Relaxed structures: amorphous SiO2/HfO2 with an oxide layer of 75% Li and 25% Ti

Each slab has the added oxide between SiO2 below and HfO2 above. Learned potentials melted, quenched and relaxed it. DFT then relaxed only its middle, for up to 12 steps.

A slab (Hf24Li6O103Si24Ti2), relaxed in r2SCAN:
159
Lattice="10.5 0 0 0 10.5 0 0 0 27" pbc="T T F"
O 4.412 6.795 5.009
O 7.144 5.593 5.111
O 6.762 8.245 5.149
O 9.366 8.758 5.157
O 7.743 0.365 5.343
O 1.712 7.989 5.339
O 1.966 5.513 5.545
Si 6.051 6.814 5.524
O 9.973 4.476 5.592
Si 2.872 6.86 5.73
Si 7.913 9.271 5.738
O 7.751 3.126 5.888
Si 8.308 4.665 5.914
O 5.55 1.588 6.019
Si 0.274 8.526 5.977
Si 7.18 1.645 6.218
Si 0.908 4.649 6.451
O 0.64 10.018 6.468
O 3.124 0.401 6.57
O 1.903 3.441 6.974
Si 4.538 0.977 7.137
O 5.881 6.712 7.136
O 10.245 7.582 7.177
O 8.402 5.485 7.311
O 3.268 7.054 7.308
Si 1.796 0.036 7.44
O 7.734 9.245 7.387
O 4.245 4.676 7.512
O 7.498 1.3 7.796
O 0.429 5.288 7.884
Si 4.544 6.226 7.894
Si 3.195 3.532 7.986
Si 9.655 6.299 7.962
O 5.365 10.351 7.987
O 4.045 2.17 8.095
O 1.057 1.199 8.334
Si 6.973 10.341 8.345
O 2.264 9.379 8.485
Li 9.98 1.812 8.786
O 9.327 6.843 9.396
O 2.755 3.913 9.494
O 4.815 6.356 9.468
O 7.298 10.105 9.877
Si 1.946 9.41 10.101
Si 8.65 6.313 10.735
O 7.158 6.889 10.713
O 0.853 10.48 10.702
O 8.844 4.705 10.822
O 3.386 9.632 10.813
O 9.757 2.248 10.923
Si 5.616 6.403 10.869
O 1.33 8.039 10.86
Si 2.935 3.459 11.021
Si 7.063 0.067 11.425
O 1.877 2.306 11.389
O 4.341 2.78 11.435
Si 0.571 1.38 11.459
O 6.881 1.659 11.492
O 5.781 4.979 11.599
O 4.836 7.533 11.711
Si 9.297 3.559 11.892
O 2.666 4.805 11.89
O 9.525 6.996 11.895
Si 4.378 9.062 11.956
O 5.712 9.943 12.038
Ti 5.973 3.203 12.131
Si 0.464 7.64 12.159
O 8.323 9.853 12.192
O 8 3.443 12.881
O 0.026 3.856 12.873
O 0.347 1.088 13.034
O 1.191 6.554 13.188
O 0.097 8.857 13.266
Si 2.503 5.462 13.354
O 3.608 9.163 13.378
Li 1.947 10.355 13.439
Si 8.919 9.428 13.641
O 3.785 6.268 13.836
O 5.654 3.38 13.897
Hf 0.764 2.622 14.34
O 2.26 4.197 14.425
Li 5.371 5.356 14.389
O 8.578 8.021 14.395
O 8.53 0.104 14.664
O 2.409 1.216 14.655
Li 3.893 2.82 14.682
Hf 7.624 3.503 14.913
Hf 4.048 8.095 15.057
Hf 0.26 7.491 15.169
O 9.5 2.802 15.36
O 7.351 5.344 15.357
O 2.17 7.578 15.379
O 6.1 9.105 15.535
O 5.262 6.646 15.858
O 0.764 5.554 16.034
O 0.469 9.401 16.012
O 6.6 2.132 16.064
Hf 7.247 7.439 16.113
Hf 7.314 0.147 16.326
O 1.299 2.551 16.391
Hf 2.243 0.436 16.498
O 4.074 3.826 16.59
O 9.271 6.981 16.555
O 3.445 9.292 16.612
Ti 2.275 4.516 16.656
O 8.117 9.024 17.196
Li 2.33 7.756 17.285
O 8.994 0.829 17.408
O 3.655 1.26 17.518
O 3.059 5.976 17.46
Hf 10.123 2.457 17.578
Hf 5.273 2.346 17.669
O 9.034 4.088 17.723
Hf 5.042 5.7 17.679
Hf 10.156 5.698 17.768
Hf 10.001 9.439 17.755
Li 4.621 9.903 18.041
O 0.928 0.517 18.135
O 6.225 0.584 18.117
O 6.395 7.171 18.051
O 6.129 4.111 18.236
O 1.154 4.192 18.198
O 0.697 7.651 18.205
O 5.005 2.341 19.846
O 10.258 2.34 19.822
O 5.004 5.84 19.845
O 10.257 5.838 19.822
O 5.003 9.34 19.846
O 10.257 9.339 19.822
O 2.286 2.333 20.032
O 7.531 2.342 20.03
O 2.285 5.835 20.029
O 7.531 5.84 20.031
O 2.286 9.335 20.032
O 7.529 9.341 20.032
Hf 1.172 0.584 20.31
Hf 6.416 0.591 20.327
Hf 1.172 4.084 20.307
Hf 6.416 4.09 20.328
Hf 1.171 7.585 20.308
Hf 6.416 7.589 20.328
Hf 3.752 2.334 21.429
Hf 9.008 2.339 21.41
Hf 3.751 5.834 21.427
Hf 9.008 5.838 21.41
Hf 3.752 9.334 21.429
Hf 9.008 9.339 21.41
O 5.047 0.588 21.802
O 7.86 0.592 21.845
O 10.299 0.589 21.778
O 2.604 4.084 21.845
O 5.047 4.088 21.804
O 7.862 4.091 21.846
O 10.302 4.086 21.778
O 2.604 7.584 21.846
O 5.047 7.586 21.803
O 7.862 7.589 21.844
O 10.301 7.59 21.777
O 2.603 0.584 21.85

A slab (Hf24Li6O103Si24Ti2), relaxed in r2SCAN:
159
Lattice="10.5 0 0 0 10.5 0 0 0 28" pbc="T T F"
O 4.008 6.889 5.382
O 0.987 2.714 5.52
O 1.86 5.415 5.508
O 1.375 8.033 5.566
O 0.278 0.039 5.712
O 5.607 4.732 5.752
O 6.736 7.254 5.767
O 9.162 8.438 5.92
Si 2.464 6.873 5.979
O 5.872 1.86 6.103
Si 0.933 4.253 6.141
Si 5.41 6.345 6.076
O 9.908 4.815 6.247
Si 0.179 8.973 6.219
Si 1.073 1.298 6.371
O 6.916 9.828 6.365
O 2.594 0.757 6.593
Si 6.163 3.413 6.569
O 7.766 3.491 6.588
Si 7.649 8.38 6.557
Si 6.219 0.589 7.1
Si 8.824 4.387 7.388
O 2.664 7.051 7.599
O 1.383 4.031 7.671
O 5.21 6.527 7.675
O 4.829 0.07 7.796
O 0.377 8.959 7.817
O 0.527 1.597 7.901
Si 3.307 0.58 8.048
O 5.564 3.476 8.07
O 8.032 5.595 8.067
O 7.292 1.156 8.212
O 7.77 8.082 8.168
Si 3.836 6.4 8.526
Si 0.557 3.048 8.65
O 9.531 3.603 8.628
O 3.46 4.846 8.648
O 3.392 2.081 8.67
Si 7.203 6.716 8.807
Si 4.21 3.451 8.934
O 2.446 10.055 9.01
Si 0.799 9.592 9.216
O 9.876 10.32 9.521
Si 8.289 0.451 9.613
O 3.744 7.363 9.826
O 1.097 3.165 10.148
O 6.51 6.635 10.156
O 1.226 8.497 10.34
O 8.817 1.725 10.484
O 7.445 9.936 10.48
O 4.385 3.404 10.55
Si 2.775 8.255 10.835
O 6.821 3.167 10.898
Li 6.64 8.336 10.941
O 3.521 9.612 11.313
O 9.438 4.09 11.441
Si 8.316 2.883 11.453
Si 5.405 2.732 11.609
Si 0.527 3.625 11.624
O 5.122 1.13 11.862
O 2.572 7.294 12.129
O 1.479 4.819 12.202
Li 7.993 9.626 12.421
Si 3.934 0.169 12.524
O 0.456 2.318 12.54
O 10.386 6.779 12.486
O 7.512 7.617 12.519
Si 1.4 6.353 12.815
O 8.039 2.508 13.033
O 2.878 1.236 13.092
O 5.495 3.467 13.06
Ti 8.666 6.502 13.154
Li 6.001 6.394 13.313
O 7.497 5.051 13.574
O 4.202 9.616 13.733
Si 6.973 3.523 13.827
Ti 1.398 1.808 14.06
O 8.277 9.898 14.237
O 1.899 6.576 14.352
Li 8.979 1.108 14.579
O 0.486 0.405 14.677
O 4.923 6.927 14.729
O 8.999 7.266 14.763
Hf 3.425 8.133 14.792
O 1.212 3.439 14.869
Li 2.555 4.872 15.072
O 6.831 2.938 15.281
Si 8.407 8.713 15.26
O 7.116 8.418 16.221
O 1.712 8.62 16.268
O 4.315 8.607 16.538
O 9.541 8.964 16.486
O 1.824 1.654 16.556
O 9.685 1.737 16.567
O 4.36 5.099 16.579
O 6.907 5.305 16.629
O 4.671 1.803 16.709
O 9.76 5.196 16.652
O 1.714 5.261 16.695
Hf 0.571 0.036 16.761
Hf 5.717 6.912 16.806
Hf 0.607 3.454 16.885
Hf 5.695 3.535 16.885
Hf 0.554 6.902 16.902
Li 5.574 0.065 17.086
O 7.301 0.073 17.948
Hf 3.254 1.644 18.104
O 7.28 3.31 18.131
Hf 8.354 5.232 18.072
Hf 8.491 1.676 18.193
Hf 3.126 5.192 18.198
Hf 3.133 8.759 18.184
Hf 8.259 8.806 18.18
O 1.964 10.386 18.248
O 2.042 3.411 18.329
O 1.958 7.034 18.363
O 7.217 7.069 18.359
O 4.533 6.923 18.541
O 9.773 7.068 18.481
O 9.795 3.459 18.595
O 4.45 10.408 18.644
O 9.824 10.464 18.571
O 4.541 3.53 18.652
O 8.642 5.222 20.249
O 8.638 8.731 20.249
O 3.388 1.717 20.264
O 8.638 1.72 20.252
O 3.388 5.216 20.264
O 3.384 8.724 20.264
O 5.916 5.222 20.45
O 0.67 1.721 20.455
O 5.916 1.718 20.458
O 0.67 5.219 20.451
O 0.667 8.723 20.457
O 5.914 8.721 20.451
Hf 4.802 3.469 20.744
Hf 10.055 3.469 20.735
Hf 4.801 6.97 20.744
Hf 10.057 6.971 20.733
Hf 4.799 10.47 20.747
Hf 10.053 10.473 20.737
Hf 2.139 1.718 21.85
Hf 7.393 1.719 21.84
Hf 2.138 5.216 21.848
Hf 7.392 5.222 21.834
Hf 7.391 8.722 21.836
Hf 2.137 8.72 21.85
O 3.436 3.466 22.22
O 8.686 3.472 22.205
O 3.436 6.969 22.22
O 8.689 6.974 22.202
O 3.435 10.469 22.225
O 8.687 10.473 22.213
O 0.991 3.47 22.271
O 6.247 3.474 22.265
O 0.994 6.968 22.265
O 6.247 6.972 22.264
O 0.992 10.471 22.271
O 6.245 10.468 22.269

A slab (Hf24Li6O103Si24Ti2), relaxed in r2SCAN:
159
Lattice="10.5 0 0 0 10.5 0 0 0 28" pbc="T T F"
O 7.545 0.778 5.343
O 10.329 0.141 5.459
O 1.851 8.677 5.571
O 4.796 1.503 5.687
O 2.276 0.732 5.837
O 2.401 5.958 5.789
O 6.737 3.185 5.855
Si 8.825 0.057 6.072
Si 6.364 1.635 6.1
O 4.416 7.71 6.072
O 8.548 8.969 6.067
Si 2.773 7.508 6.225
Si 1.202 10.078 6.165
O 2.776 3.269 6.347
O 6.147 5.694 6.267
Si 3.366 1.736 6.454
O 0.393 4.509 6.803
Si 2.027 4.667 6.757
Si 6.69 4.343 6.968
O 9.346 6.672 7.008
Si 5.548 6.995 7.029
Si 8.456 7.984 7.333
O 8.212 4.478 7.51
O 6.854 7.806 7.541
O 8.913 0.657 7.604
Si 9.656 5.201 7.619
O 6.475 1.238 7.683
O 2.497 7.604 7.824
O 0.888 9.844 7.755
O 3.584 1.217 7.97
O 5.593 3.934 8.11
O 2.55 5.073 8.245
O 4.798 6.534 8.389
O 9.142 8.653 8.637
Si 7.773 1.135 8.666
Si 3.217 6.475 8.735
Li 0.841 6.769 8.834
Li 0.022 1.646 8.956
Si 0.05 9.358 9.057
O 1.608 2.389 9.224
O 10.115 5.268 9.166
O 8.485 2.454 9.292
Si 3.026 1.749 9.402
Si 5.272 3.837 9.749
O 7.374 0.185 9.907
O 4.355 2.56 9.908
O 0.687 8.143 9.927
O 10.383 0.124 9.975
O 2.735 6.659 10.256
O 6.714 3.869 10.514
O 4.367 4.92 10.55
O 3.016 0.587 10.566
Si 8.095 3.067 10.768
Si 0.036 4.91 10.752
O 1.572 4.465 10.906
Li 1.095 0.657 11.242
O 9.377 3.916 11.25
Si 2.945 5.325 11.256
Si 7.07 0.495 11.502
Si 0.335 7.844 11.511
O 5.522 0.825 11.582
O 10.382 6.283 11.572
O 7.897 1.878 11.823
Si 3.966 0.652 11.934
O 9.579 8.682 11.978
O 1.655 8.133 12.324
O 3.802 9.657 12.535
O 7.454 9.895 12.588
O 3.009 5.457 12.834
O 3.45 1.815 12.908
O 1.44 0.157 13.127
Si 2.357 9.311 13.205
Si 8.587 8.92 13.254
O 8.017 7.581 13.859
O 0.788 3.58 14.013
Li 9.406 6.321 14.166
Hf 1.956 1.84 14.316
O 9.468 9.725 14.352
Ti 2.153 5.051 14.488
O 0.88 6.351 14.684
O 2.626 8.773 14.652
Li 6.386 7.502 14.794
O 3.099 3.404 15.124
O 10.491 1.463 15.257
Ti 10.001 3.457 15.485
O 8.882 5.025 15.487
O 6.063 2.274 15.732
Si 10.004 10.448 15.683
O 3.076 5.951 15.83
O 2.548 1.031 16.031
O 6.095 5.97 16.015
Hf 1.888 7.68 16.116
Hf 6.846 4.145 16.411
O 8.617 2.744 16.48
O 0.723 9.7 16.47
Hf 4.11 2.336 16.635
O 6.2 9.211 16.562
O 0.632 4.217 16.651
O 8.757 10.425 16.756
Hf 6.773 0.701 16.888
Li 6.802 7.437 17.063
O 3.471 7.977 17.299
O 5.046 4.029 17.351
Hf 9.594 5.859 17.352
O 4.88 0.679 17.463
Hf 4.416 6.028 17.454
O 0.62 7.016 17.464
O 8.504 7.459 17.689
Hf 1.573 0.564 18.021
O 7.853 4.676 18.062
O 2.757 2.355 18.182
Hf 4.881 9.149 18.262
O 7.189 1.942 18.419
O 5.601 7.238 18.427
O 0.207 2.185 18.459
Hf 1.574 3.89 18.547
Hf 8.703 9.199 18.515
Hf 8.799 2.912 18.674
O 3.086 5.187 18.817
O 6.895 9.967 18.905
O 3.081 10.168 18.921
O 10.24 4.822 18.99
O 10.377 10.165 18.977
O 1.547 3.704 20.616
O 5.048 3.704 20.614
O 8.551 3.706 20.612
O 1.54 8.956 20.609
O 5.049 8.954 20.609
O 8.559 8.956 20.609
O 1.548 0.983 20.803
O 5.049 0.979 20.805
O 8.55 0.983 20.8
O 1.546 6.23 20.805
O 5.047 6.229 20.806
O 8.548 6.232 20.801
Hf 3.295 5.115 21.099
Hf 6.798 5.116 21.096
Hf 10.296 5.113 21.097
Hf 3.296 10.369 21.092
Hf 6.801 10.367 21.091
Hf 10.299 10.364 21.094
Hf 1.547 2.449 22.198
Hf 8.55 2.449 22.194
Hf 5.049 2.451 22.196
Hf 1.545 7.703 22.193
Hf 5.048 7.702 22.192
Hf 8.55 7.702 22.192
O 3.298 1.303 22.62
O 6.8 1.302 22.619
O 10.298 1.299 22.621
O 3.298 3.744 22.572
O 6.8 3.744 22.567
O 10.294 3.742 22.57
O 3.296 6.555 22.621
O 6.798 6.554 22.619
O 10.295 6.55 22.621
O 3.294 8.995 22.56
O 6.801 8.994 22.561
O 10.299 8.993 22.572

A slab (Hf24Li6O103Si24Ti2), relaxed in r2SCAN:
159
Lattice="10.5 0 0 0 10.5 0 0 0 27" pbc="T T F"
O 3.939 5.173 5.041
O 6.318 6.711 5.018
O 8.316 8.392 5.196
O 9.181 1.003 5.338
O 1.421 1.264 5.272
O 1.202 4.577 5.336
O 3.978 0.631 5.473
O 8.992 4.563 5.534
O 10.44 6.802 5.544
O 5.67 9.144 5.504
O 0.269 9.429 5.472
O 6.534 1.057 5.697
Si 5.37 5.598 5.709
Si 6.825 8.054 5.779
Si 0.126 0.5 5.855
O 6.305 4.277 5.866
Si 2.709 4.539 5.928
Si 9.786 8.22 5.903
Si 10.389 5.257 6.017
Si 5.329 0.082 6.147
Si 2.78 1.459 6.141
O 3.137 3.019 6.226
Si 7.97 1.132 6.419
Si 7.769 4.099 6.524
O 8.038 2.604 7.054
O 4.993 6.322 7.11
O 2.613 5.385 7.313
O 7.034 8.044 7.408
O 0.086 0.824 7.468
O 9.595 8.329 7.518
O 8.042 10.459 7.531
O 2.591 0.856 7.642
O 10.423 5.112 7.651
O 5.168 0.045 7.77
O 7.86 4.992 7.874
O 3.684 8.014 8.146
Si 8.206 8.943 8.097
Si 3.793 6.082 8.153
Si 1.27 0.757 8.569
Si 4.657 9.185 8.629
Si 9.235 4.966 8.743
O 9.536 6.531 9.304
O 1.345 9.863 9.421
O 1.076 2.037 9.498
O 3.885 5.772 9.684
O 8.177 8.787 9.693
O 5.18 9.019 10.078
O 9.077 4.261 10.192
Si 9.106 7.608 10.405
O 3.237 1.163 10.724
Li 4.125 7.428 10.733
Si 1.714 1.771 10.968
Si 1.052 9.52 11.015
Li 3.405 4.471 11.108
O 10.312 8.474 11.079
O 4.934 3.058 11.373
O 8.228 6.698 11.406
Li 6.358 9.623 11.517
O 0.853 0.527 11.621
Si 8.608 5.081 11.613
O 1.85 3.146 11.722
O 2.286 8.797 11.82
Si 4.279 1.633 11.889
O 7.186 4.402 11.942
O 5.492 0.636 12.197
Si 5.802 3.857 12.532
O 9.735 5.097 12.726
O 4.706 5.068 12.801
O 3.497 1.804 13.292
O 7.031 9.509 13.322
O 3.616 7.31 13.466
Si 2.46 8.453 13.451
O 10.435 2.486 13.649
Hf 1.861 2.9 13.811
O 6.026 2.943 13.819
O 1.861 4.794 13.787
O 1.054 7.792 13.945
Hf 6.181 0.749 14.125
Si 4.571 6.125 14.061
O 10.36 10.427 14.115
O 6.055 6.705 14.241
Hf 0.254 5.81 14.345
O 2.794 9.756 14.32
O 8.059 1.3 14.413
Si 9.672 1.36 14.471
O 9.087 7.434 14.473
Hf 7.18 8.22 14.775
Ti 10.149 8.842 14.975
Li 5.87 4.069 15.445
O 4.221 5.343 15.444
O 5.644 9.556 15.481
O 2.033 1.986 15.701
O 4.893 1.468 15.765
O 9.779 4.931 15.805
O 8.56 9.553 15.843
Hf 3.207 0.312 15.991
O 9.883 1.682 16.079
O 1.609 5.895 16.071
Li 8.539 3.662 16.538
O 0.327 8.455 16.61
O 6.965 4.791 16.794
O 3.373 8.806 16.801
O 6.991 7.732 16.918
Ti 8.314 0.587 16.974
O 7.397 2.225 16.97
Hf 3.233 5.364 17.247
Hf 5.368 8.902 17.43
Hf 0.795 2.09 17.515
Hf 0.245 5.372 17.532
Li 8.897 8.463 17.479
O 1.793 0.279 17.562
Hf 5.599 1.88 17.64
O 1.814 3.889 17.67
O 6.827 10.417 17.781
Hf 1.725 8.695 17.933
O 4.497 3.58 18.03
O 4.375 0.213 18.058
O 9.802 3.545 18.117
Hf 7 6.073 18.059
O 9.196 6.715 18.142
O 4.805 6.862 18.063
O 9.602 0.185 18.155
O 1.996 6.757 18.269
O 0.46 1.787 19.733
O 5.71 1.788 19.735
O 0.46 5.296 19.731
O 5.71 5.293 19.735
O 0.462 8.794 19.732
O 5.711 8.793 19.735
O 3.183 1.797 19.929
O 8.432 1.798 19.929
O 3.183 5.296 19.93
O 8.431 5.297 19.927
O 3.183 8.796 19.928
O 8.434 8.795 19.928
Hf 4.298 0.046 20.218
Hf 9.549 0.047 20.216
Hf 4.297 3.547 20.221
Hf 9.546 3.548 20.218
Hf 4.298 7.048 20.218
Hf 9.548 7.046 20.216
Hf 1.712 1.793 21.317
Hf 6.963 1.794 21.319
Hf 1.712 5.295 21.317
Hf 6.963 5.295 21.32
Hf 1.712 8.795 21.317
Hf 6.964 8.795 21.319
O 0.419 0.046 21.689
O 2.86 0.046 21.742
O 5.67 0.047 21.691
O 8.111 0.045 21.741
O 0.42 3.548 21.687
O 2.86 3.545 21.745
O 5.67 3.545 21.693
O 8.111 3.547 21.745
O 0.419 7.048 21.689
O 2.86 7.045 21.743
O 5.67 7.049 21.691
O 8.111 7.044 21.743

A slab (Hf24Li6O103Si24Ti2), relaxed in r2SCAN:
159
Lattice="10.5 0 0 0 10.5 0 0 0 28" pbc="T T F"
O 1.486 5.811 5.176
O 2.027 2.975 5.432
O 1.448 0.438 5.47
O 0.643 8.482 5.533
O 3.98 1.221 5.847
O 9.312 0.175 5.851
O 10.128 4.132 5.929
Si 1.259 4.335 5.89
O 6.756 0.891 6.013
Si 1.515 7.2 6.085
O 5.111 9.277 6.094
Si 0.287 9.986 6.092
Si 2.407 1.551 6.166
O 3.102 7.544 6.299
Si 5.26 0.381 6.418
Si 8.188 0.898 6.825
Si 4.492 8.036 6.977
O 7.865 5.227 7.106
O 8.543 2.497 7.152
Si 9.067 4.085 7.184
O 5.612 6.841 7.173
O 1.867 4.511 7.393
O 0.76 6.857 7.491
O 0.387 9.993 7.715
O 2.063 1.444 7.796
O 5.217 0.581 8.019
Si 6.961 6.324 7.971
O 8.077 10.421 8.17
Si 0.943 5.465 8.313
O 10.018 4.666 8.435
O 7.754 7.709 8.404
O 4.125 8.691 8.434
Si 0.948 0.635 8.716
Si 7.753 9.149 9.104
Si 4.861 9.972 9.127
O 10.28 1.669 9.245
O 6.572 5.413 9.232
O 1.65 5.747 9.774
O 6.291 9.463 9.767
O 8.251 3.313 10.02
O 1.38 10.236 9.979
O 8.839 9.004 10.274
O 4.141 0.048 10.402
Si 7.183 4.494 10.408
Si 9.344 2.179 10.485
Li 2.409 3.999 10.552
O 2.594 2.274 10.673
O 5.831 3.751 10.928
O 8.483 0.932 11.108
Si 3.312 1.092 11.368
O 7.839 5.557 11.421
Si 1.537 6.337 11.4
O 1.726 8.03 11.392
Si 1.331 9.581 11.475
O 10.344 6.53 11.559
Si 8.831 9.904 11.618
Li 6.168 0.279 11.683
O 10.278 2.71 11.675
O 1.395 4.719 12.069
O 3.187 6.226 12.089
O 4.664 1.659 12.195
O 10.347 9.804 12.195
O 2.409 0.041 12.275
Si 5.462 3.063 12.329
Si 9.049 6.063 12.367
O 7.502 9.534 12.491
Si 0.313 3.766 12.773
O 6.874 2.669 13.004
O 5.599 6.839 13.135
O 4.72 4.226 13.222
O 9.465 4.689 13.206
Si 4.271 5.888 13.223
O 8.556 7.191 13.415
Ti 6.382 8.467 13.677
O 4.763 9.155 14.117
O 0.649 3.248 14.242
O 6.465 0.54 14.534
Si 7.162 1.978 14.453
O 8.719 2.138 14.835
O 3.866 5.806 14.826
O 4.032 2.062 14.936
Ti 8.724 6.924 15.316
O 7.068 8.338 15.34
Hf 9.578 4.053 15.396
Li 4.296 7.651 15.39
Hf 4.596 0.221 15.495
Hf 4.506 3.863 15.534
O 7.832 5.451 15.465
O 10.31 6.004 15.521
O 6.414 2.914 15.574
Li 9.55 0.721 15.815
Li 1.251 5.434 16.794
O 0.449 3.654 16.901
O 4.615 8.785 16.854
O 3.099 3.722 17.007
O 8.871 7.912 16.997
O 5.796 0.557 17.077
O 3.199 0.715 17.061
O 0.378 0.606 17.201
O 8.471 3.769 17.219
O 8.194 0.579 17.262
O 5.582 4.343 17.317
Li 7.055 5.543 17.394
Hf 6.984 9.088 17.412
Hf 1.728 2.099 17.536
Hf 6.992 2.322 17.561
O 6.409 7.258 18.039
O 0.347 5.859 18.476
Hf 4.413 0.45 18.722
Hf 9.583 0.662 18.725
Hf 4.24 3.975 18.724
Hf 9.818 4.041 18.708
Hf 4.574 7.794 18.723
Hf 9.485 7.244 18.783
O 5.559 2.301 18.928
O 0.405 2.328 19.088
O 3.642 5.899 19.076
O 5.844 9.483 19.093
O 3.039 2.257 19.197
O 8.344 2.291 19.222
O 8.377 5.697 19.211
O 8.703 9.268 19.163
O 3.227 9.304 19.259
O 4.37 0.549 20.88
O 9.616 0.558 20.869
O 4.373 4.051 20.878
O 9.618 4.056 20.872
O 4.374 7.543 20.883
O 9.621 7.553 20.873
O 1.843 0.544 21.064
O 7.089 0.559 21.072
O 1.843 4.043 21.066
O 7.091 4.061 21.077
O 1.847 7.542 21.071
O 7.092 7.555 21.076
Hf 2.959 2.295 21.358
Hf 8.205 2.308 21.357
Hf 2.961 5.792 21.361
Hf 8.207 5.807 21.361
Hf 2.959 9.295 21.363
Hf 8.204 9.308 21.355
Hf 0.369 0.546 22.453
Hf 5.621 0.554 22.466
Hf 0.371 4.044 22.456
Hf 5.62 4.054 22.468
Hf 0.372 7.544 22.457
Hf 5.622 7.551 22.47
O 4.327 2.303 22.835
O 9.577 2.304 22.829
O 4.324 5.795 22.843
O 9.575 5.802 22.834
O 4.323 9.301 22.842
O 9.574 9.307 22.827
O 1.519 2.292 22.879
O 6.769 2.305 22.888
O 1.516 5.791 22.88
O 6.769 5.807 22.894
O 1.514 9.294 22.88
O 6.766 9.305 22.885

A slab (Hf24Li6O103Si24Ti2), relaxed in r2SCAN:
159
Lattice="10.5 0 0 0 10.5 0 0 0 28" pbc="T T F"
O 3.78 10.468 5.274
O 1.109 0.936 5.352
O 6.567 9.819 5.532
O 9.047 0.356 5.563
O 8.426 7.992 5.691
Si 2.573 0.771 6.033
Si 8.095 9.594 6.064
Si 10.237 1.318 6.187
O 10.096 2.97 6.197
O 6.473 6.124 6.189
Si 5.128 10.182 6.198
O 3.135 2.263 6.372
O 8.878 5.301 6.436
Si 7.968 6.648 6.546
O 5.051 3.951 6.717
O 5.435 1.147 6.88
O 4.681 8.892 7.083
Si 4.541 2.48 7.168
Si 9.962 4.317 7.16
Si 5.628 5.337 7.34
O 0.673 5.413 7.439
O 2.347 10.496 7.469
O 10.433 0.871 7.742
O 8.275 9.634 7.677
O 4.578 6.407 7.948
O 2.32 7.533 7.858
O 7.896 7.128 8.116
Si 3.906 7.888 8.096
Si 0.96 6.769 8.333
O 10.276 7.886 8.321
O 6.603 4.826 8.538
Si 1.273 0.52 8.573
O 9.624 3.639 8.607
Si 8.754 8.41 8.629
O 4.354 2.448 8.774
O 1.792 1.981 9.133
O 3.92 8.591 9.53
Si 3.037 2.827 9.71
O 2.583 4.368 9.771
O 1.656 10.055 9.846
Si 6.517 3.904 9.945
O 1.232 6.504 9.909
O 8.383 8.792 10.124
Si 9.507 3.582 10.235
O 6.139 2.341 10.343
Si 3.162 9.669 10.438
O 7.985 3.913 10.544
O 4.383 0.239 10.62
Si 2.328 5.656 10.726
O 5.482 4.746 10.811
O 10.088 2.192 10.892
O 6.267 7.337 10.912
O 3.677 6.496 10.967
O 3.577 2.515 11.205
O 10.172 4.743 11.15
Si 4.972 1.656 11.26
Si 5.213 6.21 11.392
Si 7.539 8.262 11.424
O 2.894 9.169 11.969
O 1.772 5.378 12.246
O 6.888 9.536 12.194
O 8.585 7.489 12.34
Si 10.242 1.843 12.503
Li 5.008 9.829 12.492
Si 0.282 4.783 12.649
O 5.49 1.292 12.731
O 0.826 0.69 12.943
O 8.79 1.436 13.012
O 5.276 6.033 12.968
O 0.29 3.235 13.225
Ti 1.647 9.561 13.287
O 0.574 8.24 13.613
Hf 7.356 0.308 13.732
Li 1.696 6.639 13.809
O 10.183 5.64 13.889
O 3.907 2.951 14.197
Hf 9.063 7.638 14.284
Si 5.749 6.48 14.438
O 5.249 10.12 14.526
O 7.169 7.122 14.564
O 8.561 9.559 14.629
O 4.532 7.541 14.791
O 2.706 9.51 14.804
Ti 4.82 1.671 14.908
O 6.75 1.907 14.948
O 2.039 5.231 14.913
O 5.734 5.057 15.249
Si 4.258 9.071 15.306
Hf 3.694 4.466 15.624
Hf 0.468 4.425 15.88
O 3.471 1.079 16.143
O 8.843 4.557 16.111
Hf 7.083 3.507 16.248
Hf 1.47 0.86 16.401
O 0.042 2.345 16.442
O 9.12 7.413 16.382
O 5.065 2.882 16.591
O 2.356 3.456 16.808
O 0.369 9.817 16.839
O 4.457 9.117 16.87
O 3.896 5.754 17.116
O 0.479 5.557 17.406
O 7.81 2.225 17.597
Hf 9.124 9.079 17.605
O 7.34 9.874 17.727
O 6.917 4.755 17.84
Hf 8.672 5.895 17.805
Hf 3.727 2.163 18.052
Li 2.488 4.915 18.12
O 1.897 1.177 18.247
O 6.839 7.242 18.164
Hf 9.613 2.288 18.278
Hf 5.662 9.092 18.429
Hf 5.319 5.845 18.483
O 9.614 0.4 18.938
O 4.745 0.604 18.859
Li 0.73 6.613 18.917
O 9.544 7.546 18.898
Li 6.607 1.601 19.008
O 4.173 3.96 18.978
O 9.39 4.144 18.952
O 4.398 7.565 19.059
Li 1.035 10.192 19.057
O 0.408 2.283 20.599
O 5.661 2.284 20.605
O 0.411 5.78 20.597
O 5.66 5.785 20.605
O 0.41 9.281 20.599
O 5.664 9.281 20.603
O 3.136 2.286 20.801
O 8.381 2.285 20.792
O 3.134 5.787 20.799
O 8.383 5.787 20.792
O 3.133 9.288 20.801
O 8.385 9.285 20.793
Hf 4.249 0.536 21.092
Hf 9.498 0.536 21.081
Hf 4.25 4.038 21.09
Hf 9.498 4.035 21.079
Hf 4.247 7.538 21.091
Hf 9.5 7.536 21.08
Hf 1.662 2.285 22.185
Hf 6.915 2.283 22.187
Hf 1.661 5.783 22.185
Hf 6.917 5.786 22.186
Hf 1.66 9.284 22.186
Hf 6.917 9.282 22.187
O 0.369 0.535 22.554
O 2.809 0.536 22.616
O 5.623 0.534 22.561
O 8.065 0.534 22.608
O 0.368 4.036 22.553
O 2.81 4.036 22.613
O 5.622 4.038 22.562
O 8.063 4.036 22.605
O 0.368 7.535 22.554
O 2.808 7.536 22.614
O 5.622 7.54 22.561
O 8.065 7.534 22.61
